Relaxed structures: R-3m Sb2Te3(0001) on R3m KBrO3(11-20)

5 cells of Sb2Te3(0001) on 3 of KBrO3(11-20), with [1-210] along [1-10-1]; the film is strained by +2.5% and +0.2% in the plane and −1.6% along its normal. The learned potential PET-MAD placed the film on the substrate, for up to three pairs of terminations. DFT then relaxed up to 6 Å on each side of the interface, with the rest of the substrate held and the rest of the film rigid, and the same atoms of each slab alone.

The interface (21 Br, 21 K, 63 O, 30 Sb and 45 Te atoms), relaxed in r2SCAN+rVV10:
180
Lattice="4.3237 0 0 1.761 18.8742 0 0 0 64" pbc="T T F"
O 2.73 4.865 7.001
O 3.317 11.157 7.001
O 3.904 17.448 7.001
Br 2.545 3.468 7.88
Br 3.132 9.759 7.88
Br 3.719 16.051 7.88
O 4.062 2.798 8.001
O 4.649 9.089 8.001
O 5.236 15.38 8.001
K 4.837 6.282 8.181
K 5.424 12.574 8.181
K 6.011 18.865 8.181
O 2.23 4.045 9.411
O 2.817 10.336 9.411
O 3.404 16.628 9.411
O 1.993 1.011 9.715
O 2.58 7.302 9.715
O 3.167 13.594 9.715
K 4.503 3.009 10.982
O 4.341 5.88 11.025
Br 2.72 6.272 11.021
K 5.09 9.3 10.982
O 4.928 12.171 11.025
Br 3.307 12.563 11.021
K 5.677 15.592 10.982
O 5.515 18.462 11.025
Br 3.894 18.855 11.021
O 1.963 0.98 12.344
O 2.55 7.272 12.344
O 3.137 13.563 12.344
O 2.257 4.126 12.664
O 2.844 10.417 12.664
O 3.431 16.709 12.664
O 4.053 2.724 13.98
Br 2.423 3.104 13.98
K 4.798 6.147 13.98
O 4.64 9.015 13.98
Br 3.01 9.396 13.98
K 5.385 12.439 13.98
O 5.227 15.307 13.98
Br 3.597 15.687 13.98
K 5.972 18.73 13.98
O 2.257 4.126 15.296
O 2.844 10.417 15.296
O 3.431 16.709 15.296
O 1.963 0.98 15.616
O 2.55 7.272 15.616
O 3.137 13.563 15.616
K 4.505 3.002 16.931
O 4.347 5.87 16.931
Br 2.717 6.25 16.931
K 5.092 9.293 16.931
O 4.934 12.161 16.931
Br 3.304 12.541 16.931
K 5.679 15.584 16.931
O 5.521 18.452 16.931
Br 3.891 18.833 16.931
O 1.963 0.98 18.247
O 2.55 7.272 18.247
O 3.137 13.563 18.247
O 2.257 4.126 18.568
O 2.844 10.417 18.568
O 3.431 16.709 18.568
O 4.053 2.724 19.883
Br 2.423 3.104 19.883
K 4.798 6.147 19.883
O 4.64 9.015 19.883
Br 3.01 9.396 19.883
K 5.385 12.439 19.883
O 5.227 15.307 19.883
Br 3.597 15.687 19.883
K 5.972 18.73 19.883
O 2.257 4.126 21.199
O 2.844 10.417 21.199
O 3.431 16.709 21.199
O 1.963 0.98 21.519
O 2.55 7.272 21.519
O 3.137 13.563 21.519
K 4.468 2.982 22.816
O 4.317 5.87 22.844
Br 2.693 6.253 22.83
K 5.088 9.273 22.831
O 4.94 12.186 22.837
Br 3.316 12.56 22.839
K 5.661 15.564 22.83
Br 3.88 18.844 22.836
O 5.504 18.469 22.851
O 1.956 0.985 24.151
O 2.527 7.257 24.151
O 3.174 13.585 24.15
O 2.216 4.011 24.331
O 2.845 10.305 24.355
O 3.417 16.595 24.351
K 4.732 6.221 25.649
K 4.193 0.022 25.694
K 5.446 12.618 25.705
O 4.037 2.837 25.814
Br 2.46 3.374 25.848
O 4.679 9.054 25.772
O 5.258 15.445 25.834
Br 3.16 9.718 25.878
Br 3.699 16.023 25.885
O 2.481 4.733 26.801
O 3.35 11.119 26.757
O 3.78 17.426 26.771
Te 1.889 2.078 29.336
Te 3.797 13.459 29.327
Te 3.99 5.932 29.367
Te 1.688 9.642 29.36
Te 5.891 17.234 29.363
Sb 4.04 3.377 31.011
Sb 1.754 7.18 31.028
Sb 3.838 10.929 31.009
Sb 1.617 14.726 31.019
Sb 3.714 18.472 31.011
Te 4.116 0.9 32.983
Te 1.876 4.635 32.959
Te 3.967 8.453 32.986
Te 1.702 12.209 32.96
Te 3.792 15.969 32.966
Sb 1.96 2.16 34.929
Sb 4.041 5.935 34.929
Sb 1.799 9.71 34.929
Sb 3.881 13.485 34.929
Sb 1.639 17.26 34.929
Te 4.1 3.422 36.607
Te 1.858 7.196 36.607
Te 3.94 10.971 36.607
Te 1.698 14.746 36.607
Te 3.78 18.521 36.607
Te 4.114 0.887 39.576
Te 1.872 4.662 39.576
Te 3.954 8.437 39.576
Te 1.712 12.212 39.576
Te 3.793 15.987 39.576
Sb 1.935 2.147 41.25
Sb 4.016 5.922 41.25
Sb 1.774 9.697 41.25
Sb 3.856 13.471 41.25
Sb 1.614 17.246 41.25
Te 4.081 3.413 43.195
Te 1.839 7.188 43.195
Te 3.921 10.963 43.195
Te 1.679 14.738 43.195
Te 3.76 18.512 43.195
Sb 4.148 0.902 45.142
Sb 1.906 4.677 45.142
Sb 3.988 8.452 45.142
Sb 1.746 12.227 45.142
Sb 3.828 16.002 45.142
Te 1.965 2.163 46.821
Te 4.047 5.938 46.821
Te 1.805 9.713 46.821
Te 3.887 13.488 46.821
Te 1.645 17.263 46.821
Te 4.061 3.404 49.789
Te 1.819 7.179 49.789
Te 3.9 10.954 49.789
Te 1.658 14.729 49.789
Te 3.74 18.503 49.789
Sb 4.123 0.888 51.463
Sb 1.881 4.663 51.463
Sb 3.963 8.438 51.463
Sb 1.721 12.213 51.463
Sb 3.802 15.988 51.463
Te 1.965 2.163 53.405
Te 4.047 5.938 53.405
Te 1.805 9.713 53.405
Te 3.887 13.488 53.405
Te 1.645 17.263 53.405
Sb 4.126 3.431 55.357
Sb 1.884 7.206 55.357
Sb 3.966 10.98 55.357
Sb 1.724 14.755 55.357
Sb 3.805 18.53 55.357
Te 4.193 0.919 57.026
Te 1.951 4.694 57.026
Te 4.033 8.469 57.026
Te 1.791 12.244 57.026
Te 3.873 16.019 57.026

The strained slab of R-3m Sb2Te3(0001) alone (30 Sb and 45 Te atoms), relaxed in r2SCAN+rVV10:
75
Lattice="4.3237 0 0 1.761 18.8742 0 0 0 40.96" pbc="T T F"
Te 1.879 2.121 6.653
Te 3.959 5.896 6.653
Te 1.717 9.669 6.653
Te 3.8 13.443 6.652
Te 5.882 17.22 6.653
Sb 4.029 3.389 8.318
Sb 1.787 7.162 8.319
Sb 3.869 10.937 8.318
Sb 1.627 14.713 8.317
Sb 3.709 18.488 8.318
Te 4.103 0.881 10.268
Te 1.86 4.654 10.269
Te 3.942 8.431 10.269
Te 1.701 12.205 10.268
Te 3.782 15.98 10.268
Sb 1.948 2.15 12.211
Sb 4.029 5.925 12.211
Sb 1.787 9.7 12.211
Sb 3.869 13.475 12.211
Sb 1.627 17.25 12.211
Te 4.088 3.411 13.889
Te 1.846 7.186 13.889
Te 3.928 10.961 13.889
Te 1.686 14.736 13.889
Te 3.768 18.511 13.889
Te 4.102 0.877 16.858
Te 1.86 4.652 16.858
Te 3.942 8.427 16.858
Te 1.7 12.202 16.858
Te 3.781 15.977 16.858
Sb 1.922 2.137 18.532
Sb 4.004 5.911 18.532
Sb 1.762 9.686 18.532
Sb 3.844 13.461 18.532
Sb 5.926 17.236 18.532
Te 4.069 3.403 20.477
Te 1.827 7.178 20.477
Te 3.909 10.952 20.477
Te 1.667 14.727 20.477
Te 3.748 18.502 20.477
Sb 4.136 0.892 22.424
Sb 1.894 4.667 22.424
Sb 3.976 8.442 22.424
Sb 1.734 12.216 22.424
Sb 3.816 15.991 22.424
Te 1.953 2.153 24.102
Te 4.035 5.928 24.102
Te 1.793 9.703 24.102
Te 3.875 13.478 24.102
Te 1.633 17.253 24.102
Te 4.048 3.394 27.071
Te 1.806 7.169 27.071
Te 3.888 10.944 27.071
Te 1.646 14.718 27.071
Te 3.728 18.493 27.071
Sb 4.111 0.878 28.745
Sb 1.869 4.653 28.745
Sb 3.951 8.428 28.745
Sb 1.709 12.203 28.745
Sb 3.79 15.978 28.745
Te 1.953 2.153 30.687
Te 4.035 5.928 30.687
Te 1.793 9.703 30.687
Te 3.875 13.478 30.687
Te 1.633 17.253 30.687
Sb 4.114 3.421 32.639
Sb 1.872 7.196 32.639
Sb 3.954 10.97 32.639
Sb 1.712 14.745 32.639
Sb 3.793 18.52 32.639
Te 4.181 0.909 34.307
Te 1.939 4.684 34.307
Te 4.021 8.459 34.307
Te 1.779 12.234 34.307
Te 3.861 16.009 34.307
